Relaxed structures from a DFT study of Ga on Si's site at the 90° Shockley partial in Si (Fd-3m)

They can include metastable forms and reference structures, such as a clean host or a free molecule. Learned potentials proposed many of the starting structures, and made any amorphous part.

The defect in the dipole's cell (GaSi575, charge -1), relaxed in r2SCAN:
576
Lattice="18.8433 -18.9121 -0.0004 21.0148 18.9121 -0.0003 0 0 15.3992" pbc="T T T"
Si 23.082 -12.99 0.046
Si 18.669 -12.201 0.042
Si 25.255 -12.156 0.037
Si 11.929 -9.851 0.034
Si 18.639 -9.841 -0.002
Si 14.168 -9.049 0.001
Si 9.705 -5.787 0.049
Si 30.716 5.789 0.044
Si 26.253 9.059 0.001
Si 28.493 9.858 0.034
Si 15.166 12.17 0.036
Si 21.751 12.214 0.041
Si 17.339 13.005 0.043
Si 23.967 13.001 0.05
Si 21.005 -16.151 0.105
Si 16.55 -15.35 0.095
Si 16.454 -12.99 0.05
Si 7.474 -6.655 0.053
Si 9.695 -3.371 0.07
Si 31.789 -2.876 0.112
Si 5.065 -2.747 0.111
Si 35.354 2.756 0.109
Si 8.647 2.898 0.129
Si 30.719 3.372 0.062
Si 4.338 3.569 0.104
Si 32.945 6.662 0.052
Si 17.238 15.358 0.101
Si 23.868 15.361 0.095
Si 19.415 16.164 0.103
Si 37.942 -0.391 0.195
Si 2.48 0.404 0.197
Si 4.737 -0.391 0.264
Si 35.683 0.399 0.259
Si 31.352 -0.599 0.464
Si 9.09 0.619 0.534
Ga 29.064 -0.59 1.435
Si 11.36 0.628 1.423
Si 15.745 -0.396 1.689
Si 24.688 0.404 1.692
Si 26.363 -5.923 1.844
Si 26.452 -3.591 1.806
Si 13.15 -3.474 1.823
Si 19.907 -3.539 1.825
Si 28.659 -2.91 1.811
Si 15.451 -2.742 1.818
Si 22.144 -2.732 1.815
Si 22.424 -0.383 1.751
Si 18.008 0.395 1.751
Si 18.287 2.744 1.813
Si 24.977 2.75 1.818
Si 11.776 2.91 1.783
Si 20.524 3.55 1.824
Si 27.277 3.48 1.826
Si 13.991 3.595 1.801
Si 14.053 5.934 1.842
Si 15.293 -9.84 1.93
Si 21.945 -9.846 1.918
Si 28.52 -9.795 1.865
Si 17.525 -9.055 1.918
Si 24.139 -9.04 1.907
Si 30.735 -6.786 1.86
Si 17.562 -6.691 1.875
Si 24.164 -6.698 1.866
Si 13.085 -5.854 1.879
Si 19.795 -5.898 1.866
Si 20.631 5.91 1.865
Si 27.336 5.86 1.879
Si 16.259 6.704 1.864
Si 22.865 6.702 1.874
Si 9.685 6.8 1.86
Si 16.28 9.048 1.906
Si 22.897 9.065 1.917
Si 11.904 9.811 1.865
Si 18.476 9.856 1.916
Si 25.129 9.85 1.93
Si 17.692 -16.142 2.027
Si 19.888 -15.35 2.022
Si 13.087 -13.023 1.982
Si 19.784 -12.994 1.973
Si 15.314 -12.212 1.969
Si 21.981 -12.199 1.964
Si 10.813 -9.026 1.96
Si 10.827 -6.621 1.961
Si 32.913 -5.976 1.966
Si 6.317 -5.885 1.984
Si 32.852 -3.644 2.031
Si 6.244 -3.513 2.023
Si 34.983 -2.754 2.036
Si 8.465 -2.648 2.031
Si 31.948 2.645 2.022
Si 5.437 2.769 2.039
Si 34.169 3.515 2.021
Si 7.566 3.662 2.041
Si 7.507 5.993 1.968
Si 29.595 6.625 1.958
Si 29.609 9.031 1.959
Si 18.438 12.21 1.962
Si 25.104 12.221 1.969
Si 20.636 13.005 1.971
Si 20.531 15.361 2.02
Si 22.728 16.154 2.028
Si 1.408 -0.398 2.115
Si 39.015 0.41 2.114
Si 34.614 -0.407 2.213
Si 5.805 0.423 2.212
Si 8.085 -0.31 2.393
Si 32.327 0.304 2.355
Si 12.374 -0.305 3.418
Si 28.029 0.338 3.436
Si 25.753 -0.382 3.608
Si 14.669 0.404 3.589
Si 29.646 -3.773 3.742
Si 16.555 -3.539 3.748
Si 23.212 -3.525 3.744
Si 18.817 -2.75 3.746
Si 25.434 -2.731 3.714
Si 12.025 -2.646 3.74
Si 19.086 -0.399 3.682
Si 21.342 0.408 3.682
Si 14.998 2.748 3.717
Si 21.611 2.76 3.746
Si 17.221 3.539 3.741
Si 23.873 3.548 3.748
Si 10.773 3.758 3.734
Si 18.638 -9.841 3.848
Si 25.225 -9.825 3.837
Si 20.853 -9.047 3.838
Si 27.421 -9.049 3.793
Si 14.199 -6.668 3.809
Si 20.887 -6.688 3.796
Si 27.424 -6.73 3.771
Si 29.649 -6.069 3.786
Si 16.453 -5.902 3.795
Si 23.101 -5.882 3.785
Si 28.379 2.663 3.763
Si 17.324 5.896 3.783
Si 23.971 5.912 3.795
Si 10.779 6.063 3.773
Si 12.999 6.739 3.771
Si 19.539 6.7 3.794
Si 26.226 6.679 3.809
Si 13.001 9.059 3.792
Si 19.57 9.059 3.836
Si 15.198 9.836 3.836
Si 21.785 9.853 3.847
Si 16.551 -15.35 3.945
Si 16.454 -12.99 3.9
Si 23.081 -12.992 3.895
Si 18.668 -12.202 3.891
Si 25.254 -12.158 3.887
Si 11.928 -9.851 3.884
Si 14.167 -9.049 3.85
Si 7.474 -6.655 3.903
Si 9.705 -5.787 3.898
Si 9.696 -3.371 3.919
Si 30.717 3.374 3.913
Si 30.714 5.79 3.896
Si 32.945 6.661 3.901
Si 26.253 9.059 3.85
Si 28.494 9.858 3.883
Si 15.166 12.17 3.883
Si 21.752 12.213 3.89
Si 17.339 13.004 3.893
Si 23.967 13.001 3.899
Si 17.239 15.357 3.949
Si 23.869 15.361 3.945
Si 21.005 -16.151 3.955
Si 31.765 -2.889 3.97
Si 5.066 -2.747 3.961
Si 37.947 -0.391 4.047
Si 2.48 0.404 4.046
Si 35.355 2.756 3.957
Si 8.647 2.897 3.979
Si 4.338 3.568 3.954
Si 19.416 16.163 3.954
Si 4.738 -0.391 4.113
Si 35.69 0.401 4.11
Si 31.313 -0.608 4.357
Si 9.09 0.619 4.383
Si 29.046 -0.607 5.273
Si 11.359 0.628 5.272
Si 15.745 -0.397 5.538
Si 24.665 0.407 5.546
Si 28.65 -2.895 5.633
Si 22.408 -0.383 5.608
Si 18.007 0.394 5.6
Si 11.776 2.91 5.633
Si 28.52 -9.798 5.715
Si 30.741 -6.8 5.717
Si 17.561 -6.691 5.725
Si 24.166 -6.691 5.715
Si 13.085 -5.854 5.729
Si 19.793 -5.899 5.716
Si 26.372 -5.92 5.692
Si 26.435 -3.582 5.65
Si 13.149 -3.474 5.673
Si 19.904 -3.54 5.676
Si 15.451 -2.742 5.667
Si 22.14 -2.733 5.664
Si 18.287 2.744 5.663
Si 24.972 2.754 5.671
Si 27.269 3.503 5.683
Si 13.991 3.595 5.65
Si 20.523 3.55 5.674
Si 14.053 5.933 5.691
Si 20.631 5.91 5.714
Si 27.332 5.876 5.738
Si 16.259 6.703 5.713
Si 22.864 6.702 5.724
Si 9.686 6.798 5.71
Si 11.907 9.8 5.72
Si 13.088 -13.019 5.832
Si 19.785 -12.993 5.822
Si 15.315 -12.21 5.819
Si 21.982 -12.197 5.814
Si 15.293 -9.839 5.78
Si 21.947 -9.842 5.768
Si 17.525 -9.054 5.768
Si 10.813 -9.025 5.809
Si 24.143 -9.035 5.757
Si 10.827 -6.62 5.811
Si 32.915 -5.98 5.815
Si 6.317 -5.885 5.833
Si 7.507 5.993 5.818
Si 29.594 6.63 5.809
Si 16.28 9.047 5.755
Si 29.609 9.034 5.81
Si 22.897 9.066 5.767
Si 18.476 9.855 5.766
Si 25.128 9.851 5.78
Si 18.439 12.21 5.811
Si 25.105 12.222 5.818
Si 20.637 13.005 5.821
Si 17.694 -16.141 5.877
Si 19.891 -15.348 5.872
Si 32.852 -3.647 5.88
Si 6.244 -3.512 5.872
Si 34.983 -2.758 5.884
Si 8.466 -2.648 5.88
Si 31.953 2.655 5.872
Si 5.438 2.769 5.889
Si 34.175 3.52 5.868
Si 7.567 3.661 5.891
Si 20.532 15.361 5.87
Si 22.729 16.155 5.877
Si 1.411 -0.397 5.966
Si 39.019 0.411 5.964
Si 34.614 -0.411 6.053
Si 5.806 0.423 6.062
Si 8.086 -0.31 6.243
Si 32.329 0.313 6.218
Si 12.373 -0.305 7.267
Si 28.053 0.309 7.272
Si 25.754 -0.391 7.441
Si 14.667 0.404 7.438
Si 19.079 -0.399 7.535
Si 21.332 0.41 7.536
Si 27.423 -9.046 7.642
Si 20.887 -6.688 7.646
Si 27.426 -6.726 7.622
Si 29.645 -6.049 7.624
Si 16.453 -5.902 7.645
Si 23.102 -5.883 7.635
Si 29.647 -3.743 7.586
Si 16.553 -3.539 7.599
Si 23.207 -3.526 7.594
Si 18.815 -2.751 7.597
Si 25.43 -2.736 7.569
Si 12.025 -2.647 7.59
Si 14.998 2.747 7.567
Si 28.394 2.656 7.591
Si 21.608 2.761 7.597
Si 17.22 3.538 7.59
Si 23.869 3.551 7.6
Si 10.773 3.757 7.585
Si 17.324 5.895 7.633
Si 23.969 5.915 7.646
Si 10.78 6.062 7.623
Si 13 6.735 7.623
Si 19.538 6.7 7.643
Si 13.004 9.054 7.646
Si 16.454 -12.989 7.749
Si 23.083 -12.99 7.745
Si 18.67 -12.201 7.741
Si 25.255 -12.156 7.737
Si 11.929 -9.85 7.734
Si 18.639 -9.841 7.698
Si 25.226 -9.822 7.687
Si 14.168 -9.049 7.701
Si 20.853 -9.046 7.687
Si 14.198 -6.668 7.659
Si 9.705 -5.787 7.748
Si 30.716 5.795 7.746
Si 26.221 6.688 7.663
Si 19.57 9.059 7.685
Si 26.251 9.066 7.703
Si 15.199 9.835 7.685
Si 21.785 9.854 7.696
Si 28.493 9.86 7.734
Si 15.168 12.169 7.734
Si 21.752 12.214 7.739
Si 17.341 13.003 7.743
Si 23.967 13.003 7.748
Si 21.008 -16.15 7.804
Si 16.552 -15.349 7.793
Si 7.474 -6.653 7.753
Si 9.695 -3.371 7.769
Si 31.776 -2.886 7.822
Si 5.067 -2.746 7.81
Si 35.356 2.757 7.806
Si 8.647 2.897 7.829
Si 30.726 3.378 7.763
Si 4.34 3.57 7.803
Si 32.947 6.663 7.751
Si 17.239 15.356 7.799
Si 23.87 15.362 7.793
Si 19.416 16.163 7.802
Si 37.944 -0.391 7.892
Si 2.485 0.405 7.895
Si 4.741 -0.39 7.963
Si 35.684 0.401 7.955
Si 31.333 -0.606 8.219
Si 9.089 0.619 8.234
Si 29.064 -0.614 9.125
Si 11.359 0.627 9.123
Si 15.74 -0.397 9.388
Si 24.68 0.406 9.392
Si 26.374 -5.919 9.544
Si 26.436 -3.579 9.504
Si 13.149 -3.474 9.523
Si 19.904 -3.539 9.526
Si 28.653 -2.897 9.491
Si 15.449 -2.742 9.517
Si 22.14 -2.733 9.516
Si 22.415 -0.383 9.452
Si 18 0.395 9.451
Si 18.284 2.744 9.513
Si 24.973 2.753 9.518
Si 11.776 2.909 9.483
Si 27.276 3.484 9.525
Si 13.992 3.592 9.501
Si 20.519 3.552 9.524
Si 14.055 5.929 9.542
Si 15.294 -9.838 9.63
Si 21.948 -9.841 9.618
Si 28.521 -9.795 9.565
Si 17.526 -9.054 9.618
Si 24.144 -9.033 9.607
Si 30.737 -6.784 9.561
Si 17.561 -6.69 9.575
Si 24.168 -6.689 9.566
Si 13.085 -5.854 9.579
Si 19.794 -5.898 9.566
Si 20.629 5.911 9.564
Si 27.336 5.866 9.579
Si 16.26 6.701 9.563
Si 22.862 6.704 9.575
Si 9.686 6.8 9.56
Si 16.282 9.045 9.604
Si 22.896 9.068 9.617
Si 11.905 9.81 9.565
Si 18.477 9.854 9.615
Si 25.126 9.858 9.63
Si 17.695 -16.14 9.725
Si 19.892 -15.347 9.721
Si 13.09 -13.018 9.682
Si 19.786 -12.991 9.672
Si 15.316 -12.209 9.669
Si 21.984 -12.196 9.664
Si 10.813 -9.025 9.66
Si 10.827 -6.62 9.661
Si 32.917 -5.98 9.664
Si 6.317 -5.883 9.684
Si 32.855 -3.647 9.737
Si 6.244 -3.511 9.723
Si 34.985 -2.758 9.735
Si 8.466 -2.647 9.731
Si 31.956 2.656 9.725
Si 5.438 2.77 9.739
Si 34.178 3.522 9.719
Si 7.567 3.662 9.742
Si 7.508 5.994 9.668
Si 29.595 6.63 9.659
Si 29.608 9.035 9.659
Si 18.441 12.209 9.661
Si 25.103 12.226 9.669
Si 20.638 13.005 9.67
Si 20.534 15.361 9.718
Si 22.731 16.155 9.726
Si 1.413 -0.397 9.812
Si 39.022 0.412 9.807
Si 34.621 -0.41 9.905
Si 5.806 0.423 9.913
Si 8.086 -0.31 10.094
Si 32.337 0.317 10.081
Si 12.373 -0.305 11.119
Si 28.056 0.312 11.117
Si 25.756 -0.39 11.294
Si 14.667 0.404 11.29
Si 29.65 -3.739 11.448
Si 16.554 -3.539 11.449
Si 23.209 -3.525 11.445
Si 18.815 -2.75 11.447
Si 25.432 -2.735 11.423
Si 12.025 -2.646 11.44
Si 19.079 -0.398 11.38
Si 21.332 0.41 11.379
Si 14.998 2.747 11.418
Si 28.396 2.656 11.442
Si 21.608 2.761 11.444
Si 17.22 3.539 11.442
Si 23.87 3.55 11.449
Si 10.773 3.758 11.434
Si 18.64 -9.84 11.548
Si 25.227 -9.821 11.537
Si 20.854 -9.046 11.538
Si 27.424 -9.044 11.492
Si 14.199 -6.667 11.509
Si 20.888 -6.687 11.496
Si 27.428 -6.724 11.475
Si 29.647 -6.046 11.476
Si 16.453 -5.902 11.495
Si 23.103 -5.882 11.486
Si 17.324 5.896 11.484
Si 23.969 5.914 11.493
Si 10.78 6.063 11.473
Si 13 6.737 11.47
Si 19.538 6.701 11.495
Si 26.222 6.687 11.504
Si 13.003 9.057 11.49
Si 19.57 9.06 11.536
Si 26.251 9.066 11.547
Si 15.2 9.832 11.533
Si 21.784 9.854 11.547
Si 16.554 -15.348 11.643
Si 16.456 -12.988 11.599
Si 23.083 -12.989 11.595
Si 18.67 -12.2 11.591
Si 25.255 -12.155 11.587
Si 11.929 -9.849 11.583
Si 14.168 -9.048 11.551
Si 7.474 -6.653 11.603
Si 9.705 -5.787 11.598
Si 9.695 -3.371 11.619
Si 30.728 3.379 11.616
Si 30.716 5.795 11.596
Si 32.947 6.664 11.602
Si 28.493 9.86 11.583
Si 15.17 12.165 11.581
Si 21.752 12.214 11.59
Si 17.342 13.002 11.591
Si 23.967 13.003 11.6
Si 17.244 15.355 11.648
Si 23.868 15.362 11.645
Si 19.42 16.163 11.65
Si 21.006 -16.15 11.655
Si 31.78 -2.883 11.677
Si 5.066 -2.746 11.661
Si 37.954 -0.39 11.736
Si 2.48 0.405 11.746
Si 35.359 2.759 11.656
Si 8.647 2.898 11.679
Si 4.339 3.57 11.653
Si 4.738 -0.39 11.813
Si 35.703 0.404 11.797
Si 31.337 -0.602 12.077
Si 9.09 0.62 12.084
Si 29.066 -0.6 12.977
Si 11.359 0.628 12.973
Si 15.744 -0.397 13.239
Si 24.669 0.405 13.241
Si 22.409 -0.383 13.295
Si 18.006 0.395 13.301
Si 11.776 2.91 13.333
Si 28.521 -9.796 13.415
Si 30.74 -6.791 13.409
Si 17.562 -6.69 13.425
Si 24.17 -6.687 13.417
Si 13.085 -5.854 13.429
Si 19.795 -5.898 13.416
Si 26.376 -5.914 13.396
Si 26.444 -3.574 13.359
Si 13.149 -3.473 13.373
Si 19.906 -3.539 13.376
Si 28.66 -2.885 13.354
Si 15.45 -2.742 13.368
Si 22.142 -2.733 13.367
Si 18.286 2.744 13.363
Si 24.974 2.752 13.365
Si 27.271 3.499 13.37
Si 13.991 3.595 13.351
Si 20.523 3.55 13.375
Si 14.053 5.933 13.391
Si 20.631 5.91 13.415
Si 27.333 5.875 13.421
Si 16.259 6.704 13.414
Si 22.864 6.702 13.425
Si 9.686 6.8 13.409
Si 11.906 9.807 13.412
Si 13.091 -13.017 13.532
Si 19.786 -12.992 13.522
Si 15.317 -12.208 13.518
Si 21.983 -12.195 13.514
Si 15.295 -9.838 13.48
Si 21.949 -9.841 13.468
Si 17.526 -9.053 13.468
Si 10.813 -9.025 13.51
Si 24.145 -9.032 13.457
Si 10.827 -6.62 13.511
Si 32.92 -5.986 13.51
Si 6.317 -5.885 13.533
Si 7.507 5.994 13.518
Si 29.594 6.63 13.509
Si 16.28 9.048 13.456
Si 29.609 9.034 13.508
Si 22.897 9.066 13.467
Si 18.476 9.856 13.466
Si 25.128 9.851 13.48
Si 18.439 12.21 13.512
Si 25.104 12.222 13.519
Si 20.636 13.006 13.521
Si 17.692 -16.141 13.577
Si 19.89 -15.348 13.571
Si 32.861 -3.657 13.585
Si 6.244 -3.512 13.573
Si 34.988 -2.759 13.58
Si 8.465 -2.648 13.581
Si 31.961 2.655 13.574
Si 5.438 2.77 13.589
Si 34.178 3.524 13.568
Si 7.566 3.662 13.591
Si 20.531 15.362 13.57
Si 22.729 16.155 13.577
Si 1.408 -0.397 13.665
Si 34.639 -0.407 13.738
Si 39.014 0.41 13.662
Si 5.805 0.423 13.762
Si 8.085 -0.31 13.943
Si 32.374 0.32 13.921
Si 28.045 0.341 14.942
Si 12.374 -0.305 14.968
Si 25.766 -0.376 15.132
Si 14.668 0.405 15.139
Si 19.085 -0.398 15.232
Si 21.341 0.408 15.232
Si 27.423 -9.044 15.341
Si 20.889 -6.686 15.345
Si 27.43 -6.724 15.325
Si 29.65 -6.045 15.318
Si 16.454 -5.902 15.345
Si 23.104 -5.88 15.336
Si 29.658 -3.743 15.307
Si 16.555 -3.539 15.298
Si 23.218 -3.521 15.294
Si 18.817 -2.75 15.296
Si 25.441 -2.725 15.277
Si 12.025 -2.646 15.29
Si 14.998 2.748 15.267
Si 28.384 2.663 15.275
Si 21.611 2.76 15.295
Si 17.221 3.539 15.291
Si 23.873 3.548 15.298
Si 10.773 3.759 15.284
Si 17.324 5.896 15.333
Si 23.971 5.911 15.344
Si 10.779 6.064 15.322
Si 12.999 6.74 15.321
Si 19.539 6.7 15.344
Si 13.001 9.059 15.341
Si 25.227 -9.822 15.387
Si 20.854 -9.046 15.387
Si 14.199 -6.667 15.359
Si 26.226 6.679 15.357
Si 19.57 9.059 15.386
Si 15.198 9.837 15.385
Si 21.785 9.853 15.397
